Relaxed surfaces of Rh2Te3O9 (Pnma)

Miller indices refer to the conventional cell with roughly a = 7.8 Å, b = 17.7 Å, c = 5.2 Å. A slab's termination, or an adsorbate's site, needn't be the most stable one. Unless it was free, the lattice is the bulk crystal's, which may come from another functional.

A (100) slab with OH added as an adsorbate (1 H, 37 O, 8 Rh and 12 Te atoms, net moment 1 μB), relaxed in r2SCAN with the first 20 atoms held:
58
Lattice="5.4653 0 0 0 17.8404 0 0 0 21.3238" pbc="T T F"
O 3.321 1.29 6.025
O 3.337 7.62 6.019
Te 1.718 2.179 6.489
Te 1.734 6.735 6.486
O 2.723 4.475 6.641
O 5.334 11.054 6.714
Te 1.183 13.38 6.674
O 5.32 15.714 6.721
O 0.647 0.621 7.096
O 0.662 8.3 7.092
O 2.394 11.972 7.232
O 2.384 14.795 7.242
Rh 1.535 10.112 7.371
Rh 1.522 16.652 7.379
O 5.077 3.086 7.634
O 5.091 5.834 7.644
Rh 4.246 1.247 7.828
Rh 4.261 7.676 7.823
O 3.393 9.52 8.029
O 3.377 17.245 8.05
Te 3.849 4.476 8.18
O 0.113 13.367 8.202
O 2.525 2.224 8.257
O 2.54 6.685 8.254
Te 4.358 11.173 8.382
Te 4.352 15.589 8.388
O 0.513 10.289 9.042
O 0.472 16.591 9.032
O 5 1.405 9.761
O 4.906 7.474 9.752
Te 1.159 2.318 10.496
Te 1.083 6.736 10.473
O 2.9 15.693 10.572
O 5.373 4.394 10.72
O 2.114 0.623 10.763
O 2.013 8.413 10.782
Te 1.545 13.379 10.757
O 2.778 11.299 10.94
Rh 1.055 10.268 11.048
Rh 1.147 16.65 10.991
O 0.283 14.814 11.13
O 0.262 12.103 11.315
Rh 4.01 1.155 11.432
O 4.607 9.58 11.383
Rh 3.907 7.756 11.51
O 4.816 17.264 11.58
O 3.11 2.981 11.725
O 3.085 5.833 11.687
O 0.191 2.037 12.131
O 0.132 6.848 12.141
Te 4.285 4.475 12.234
O 2.599 13.742 12.365
Te 3.546 15.522 12.389
Te 3.498 10.622 12.667
O 2.033 16.589 12.797
O 1.619 10.311 12.939
O 3.404 8.506 13.333
H 2.443 8.439 13.467

A (100) slab with O added as an adsorbate (37 O, 8 Rh and 12 Te atoms, net moment 2 μB), relaxed in r2SCAN with the first 20 atoms held:
57
Lattice="5.4653 0 0 0 17.8404 0 0 0 21.3238" pbc="T T F"
O 3.321 1.29 6.025
O 3.337 7.62 6.019
Te 1.718 2.179 6.489
Te 1.734 6.735 6.486
O 2.723 4.475 6.641
O 5.334 11.054 6.714
Te 1.183 13.38 6.674
O 5.32 15.714 6.721
O 0.647 0.621 7.096
O 0.662 8.3 7.092
O 2.394 11.972 7.232
O 2.384 14.795 7.242
Rh 1.535 10.112 7.371
Rh 1.522 16.652 7.379
O 5.077 3.086 7.634
O 5.091 5.834 7.644
Rh 4.246 1.247 7.828
Rh 4.261 7.676 7.823
O 3.393 9.52 8.029
O 3.377 17.245 8.05
Te 3.847 4.457 8.18
O 0.113 13.403 8.201
O 2.524 2.244 8.252
O 2.54 6.698 8.257
Te 4.365 11.172 8.386
Te 4.348 15.59 8.394
O 0.476 10.157 9.022
O 0.515 16.479 9.046
O 4.878 1.474 9.742
O 4.992 7.523 9.764
Te 1.052 2.198 10.485
Te 1.146 6.605 10.495
O 2.907 11.065 10.551
O 1.998 0.492 10.696
O 5.327 4.46 10.737
O 2.104 8.287 10.757
Te 1.588 13.382 10.754
Rh 1.155 10.114 10.975
O 2.765 15.485 10.991
O 0.304 11.956 11.094
Rh 1.051 16.494 11.063
O 0.271 14.665 11.272
O 4.602 17.141 11.289
Rh 3.997 7.753 11.435
Rh 3.87 1.105 11.51
O 4.81 9.499 11.591
O 3.035 3.026 11.735
O 3.084 5.909 11.702
O 0.089 2.009 12.131
O 0.177 6.862 12.129
Te 4.231 4.414 12.245
Te 3.572 11.207 12.37
O 2.605 13.003 12.361
Te 3.493 16.231 12.713
O 2.05 10.157 12.78
O 1.53 16.507 12.902
O 3.376 0.322 13.195

A (100) slab with O2H added as an adsorbate (1 H, 38 O, 8 Rh and 12 Te atoms, net moment 1 μB), relaxed in r2SCAN with the first 20 atoms held:
59
Lattice="5.4653 0 0 0 17.8404 0 0 0 21.3238" pbc="T T F"
O 3.321 1.29 6.025
O 3.337 7.62 6.019
Te 1.718 2.179 6.489
Te 1.734 6.735 6.486
O 2.723 4.475 6.641
O 5.334 11.054 6.714
Te 1.183 13.38 6.674
O 5.32 15.714 6.721
O 0.647 0.621 7.096
O 0.662 8.3 7.092
O 2.394 11.972 7.232
O 2.384 14.795 7.242
Rh 1.535 10.112 7.371
Rh 1.522 16.652 7.379
O 5.077 3.086 7.634
O 5.091 5.834 7.644
Rh 4.246 1.247 7.828
Rh 4.261 7.676 7.823
O 3.393 9.52 8.029
O 3.377 17.245 8.05
Te 3.847 4.473 8.181
O 0.116 13.361 8.204
O 2.529 2.229 8.255
O 2.54 6.687 8.254
Te 4.359 11.177 8.379
Te 4.351 15.593 8.388
O 0.512 10.289 9.047
O 0.464 16.605 9.03
O 4.907 7.512 9.74
O 4.983 1.404 9.765
Te 1.137 2.32 10.505
Te 1.062 6.73 10.461
O 2.88 15.682 10.561
O 5.351 4.371 10.713
O 2.095 0.619 10.767
O 2.007 8.395 10.793
Te 1.528 13.386 10.752
O 2.807 11.265 10.911
Rh 1.073 10.241 11.044
Rh 1.134 16.648 10.987
O 0.265 14.808 11.117
O 0.278 12.081 11.337
Rh 3.987 1.153 11.433
Rh 3.891 7.728 11.543
O 4.643 9.55 11.453
O 3.07 5.823 11.647
O 4.79 17.253 11.583
O 3.094 2.979 11.726
O 0.173 2.029 12.136
O 0.11 6.802 12.128
Te 4.269 4.478 12.233
O 2.593 13.731 12.346
Te 3.543 15.533 12.377
Te 3.539 10.676 12.639
O 2.023 16.581 12.793
O 1.687 10.263 12.93
O 3.556 8.378 13.393
H 1.728 8.661 13.648
O 2.346 7.987 14.019

A (100) slab with O2H added as an adsorbate (1 H, 38 O, 8 Rh and 12 Te atoms, net moment 1 μB), relaxed in r2SCAN with the first 20 atoms held:
59
Lattice="5.4653 0 0 0 17.8404 0 0 0 21.3238" pbc="T T F"
O 3.321 1.29 6.025
O 3.337 7.62 6.019
Te 1.718 2.179 6.489
Te 1.734 6.735 6.486
O 2.723 4.475 6.641
O 5.334 11.054 6.714
Te 1.183 13.38 6.674
O 5.32 15.714 6.721
O 0.647 0.621 7.096
O 0.662 8.3 7.092
O 2.394 11.972 7.232
O 2.384 14.795 7.242
Rh 1.535 10.112 7.371
Rh 1.522 16.652 7.379
O 5.077 3.086 7.634
O 5.091 5.834 7.644
Rh 4.246 1.247 7.828
Rh 4.261 7.676 7.823
O 3.393 9.52 8.029
O 3.377 17.245 8.05
Te 3.846 4.464 8.18
O 0.112 13.376 8.197
O 2.524 2.235 8.255
O 2.545 6.699 8.254
Te 4.365 11.177 8.369
Te 4.351 15.594 8.381
O 0.5 10.232 9.049
O 0.468 16.571 9.05
O 4.899 1.288 9.784
O 4.98 7.638 9.773
Te 1.051 2.178 10.424
Te 1.1 6.656 10.447
O 5.401 4.495 10.642
O 2.936 11.151 10.585
Te 1.582 13.384 10.648
O 2.861 15.596 10.572
O 2.068 0.553 10.772
O 2.085 8.32 10.765
Rh 1.221 10.157 11.002
Rh 1.147 16.568 11.017
O 0.383 11.993 11.228
O 0.304 14.732 11.154
O 3.125 3.07 11.435
Rh 3.934 7.722 11.443
Rh 3.906 1.17 11.578
O 3.084 5.869 11.573
O 4.819 9.528 11.731
O 4.729 17.187 11.739
O 0.139 2.092 12.126
Te 4.278 4.444 12.126
O 0.143 6.807 12.108
O 2.705 13.44 12.193
Te 3.754 11.068 12.341
Te 3.651 15.587 12.36
O 2.151 10.179 12.805
O 2.019 16.417 12.825
O 3.13 1.126 13.298
O 4.024 0.628 14.267
H 3.437 0.62 15.04

A (100) slab with O2H added as an adsorbate (1 H, 38 O, 8 Rh and 12 Te atoms, net moment 1 μB), relaxed in r2SCAN with the first 20 atoms held:
59
Lattice="5.4653 0 0 0 17.8404 0 0 0 21.3238" pbc="T T F"
O 3.321 1.29 6.025
O 3.337 7.62 6.019
Te 1.718 2.179 6.489
Te 1.734 6.735 6.486
O 2.723 4.475 6.641
O 5.334 11.054 6.714
Te 1.183 13.38 6.674
O 5.32 15.714 6.721
O 0.647 0.621 7.096
O 0.662 8.3 7.092
O 2.394 11.972 7.232
O 2.384 14.795 7.242
Rh 1.535 10.112 7.371
Rh 1.522 16.652 7.379
O 5.077 3.086 7.634
O 5.091 5.834 7.644
Rh 4.246 1.247 7.828
Rh 4.261 7.676 7.823
O 3.393 9.52 8.029
O 3.377 17.245 8.05
Te 3.846 4.464 8.18
O 0.114 13.375 8.198
O 2.526 2.234 8.254
O 2.545 6.699 8.253
Te 4.365 11.176 8.368
Te 4.35 15.597 8.38
O 0.46 16.587 9.047
O 0.505 10.241 9.052
O 4.89 1.31 9.788
O 4.987 7.641 9.772
Te 1.046 2.199 10.424
Te 1.109 6.659 10.446
O 5.405 4.511 10.629
O 2.949 11.16 10.594
Te 1.579 13.394 10.644
O 2.847 15.614 10.561
O 2.042 0.563 10.789
O 2.096 8.324 10.76
Rh 1.234 10.16 11.005
Rh 1.132 16.577 11.014
O 0.291 14.738 11.134
O 0.397 11.998 11.243
O 3.132 3.081 11.422
Rh 3.943 7.72 11.444
Rh 3.895 1.181 11.574
O 3.094 5.871 11.576
O 4.832 9.528 11.733
O 4.718 17.197 11.736
O 0.126 2.133 12.121
Te 4.295 4.441 12.124
O 0.154 6.81 12.107
O 2.705 13.482 12.188
Te 3.77 11.06 12.344
Te 3.631 15.591 12.351
O 2.165 10.175 12.808
O 1.997 16.416 12.819
O 3.08 1.089 13.272
O 3.983 1.37 14.323
H 3.352 1.392 15.061

A (100) slab with O2H added as an adsorbate (1 H, 38 O, 8 Rh and 12 Te atoms, net moment 1 μB), relaxed in r2SCAN with the first 20 atoms held:
59
Lattice="5.4653 0 0 0 17.8404 0 0 0 21.3238" pbc="T T F"
O 3.321 1.29 6.025
O 3.337 7.62 6.019
Te 1.718 2.179 6.489
Te 1.734 6.735 6.486
O 2.723 4.475 6.641
O 5.334 11.054 6.714
Te 1.183 13.38 6.674
O 5.32 15.714 6.721
O 0.647 0.621 7.096
O 0.662 8.3 7.092
O 2.394 11.972 7.232
O 2.384 14.795 7.242
Rh 1.535 10.112 7.371
Rh 1.522 16.652 7.379
O 5.077 3.086 7.634
O 5.091 5.834 7.644
Rh 4.246 1.247 7.828
Rh 4.261 7.676 7.823
O 3.393 9.52 8.029
O 3.377 17.245 8.05
Te 3.845 4.469 8.181
O 0.118 13.387 8.202
O 2.531 2.227 8.252
O 2.541 6.695 8.254
Te 4.359 11.166 8.37
Te 4.352 15.588 8.372
O 0.468 10.173 9.04
O 0.496 16.515 9.061
O 4.969 1.289 9.776
O 4.894 7.637 9.795
Te 1.029 6.718 10.416
Te 1.09 2.277 10.453
O 5.392 4.394 10.636
O 2.867 11.129 10.55
Te 1.564 13.374 10.648
O 2.933 15.589 10.614
O 2.078 0.603 10.763
O 2.036 8.343 10.836
Rh 1.135 10.178 10.994
Rh 1.223 16.607 11.013
O 0.273 12.017 11.114
O 0.391 14.762 11.263
Rh 3.923 1.212 11.445
O 3.123 5.839 11.41
O 3.075 3.054 11.578
Rh 3.892 7.727 11.609
O 4.816 17.242 11.73
O 4.739 9.567 11.783
O 0.136 2.112 12.113
Te 4.279 4.486 12.133
O 0.121 6.753 12.119
O 2.678 13.233 12.194
Te 3.678 11.199 12.318
Te 3.759 15.727 12.36
O 2.033 10.315 12.806
O 2.152 16.606 12.818
O 3.399 7.577 13.45
H 2.106 8.991 13.459
O 2.289 8.125 13.997

A (100) slab (36 O, 8 Rh and 12 Te atoms), relaxed in r2SCAN with the first 20 atoms held:
56
Lattice="5.4653 0 0 0 17.8404 0 0 0 21.3238" pbc="T T F"
O 3.321 1.29 6.025
O 3.337 7.62 6.019
Te 1.718 2.179 6.489
Te 1.734 6.735 6.486
O 2.723 4.475 6.641
O 5.334 11.054 6.714
Te 1.183 13.38 6.674
O 5.32 15.714 6.721
O 0.647 0.621 7.096
O 0.662 8.3 7.092
O 2.394 11.972 7.232
O 2.384 14.795 7.242
Rh 1.535 10.112 7.371
Rh 1.522 16.652 7.379
O 5.077 3.086 7.634
O 5.091 5.834 7.644
Rh 4.246 1.247 7.828
Rh 4.261 7.676 7.823
O 3.393 9.52 8.029
O 3.377 17.245 8.05
Te 3.847 4.465 8.178
O 0.113 13.376 8.196
O 2.529 2.229 8.255
O 2.543 6.701 8.256
Te 4.364 11.178 8.37
Te 4.351 15.589 8.378
O 0.493 10.219 9.045
O 0.473 16.559 9.048
O 4.961 1.29 9.776
O 4.977 7.638 9.772
Te 1.087 2.254 10.45
Te 1.102 6.671 10.444
O 5.339 4.457 10.629
O 2.926 11.153 10.574
O 2.899 15.621 10.566
Te 1.601 13.391 10.654
O 2.058 0.597 10.779
O 2.08 8.327 10.766
Rh 1.209 10.167 10.995
Rh 1.181 16.599 10.998
O 0.378 12.006 11.201
O 0.352 14.757 11.18
Rh 3.916 1.189 11.448
Rh 3.932 7.732 11.443
O 3.057 3.052 11.589
O 3.069 5.877 11.581
O 4.808 9.541 11.726
O 4.782 17.22 11.727
O 0.119 2.125 12.107
Te 4.266 4.458 12.149
O 0.137 6.802 12.101
O 2.725 13.414 12.19
Te 3.738 11.093 12.338
Te 3.704 15.653 12.34
O 2.135 10.201 12.798
O 2.103 16.547 12.801
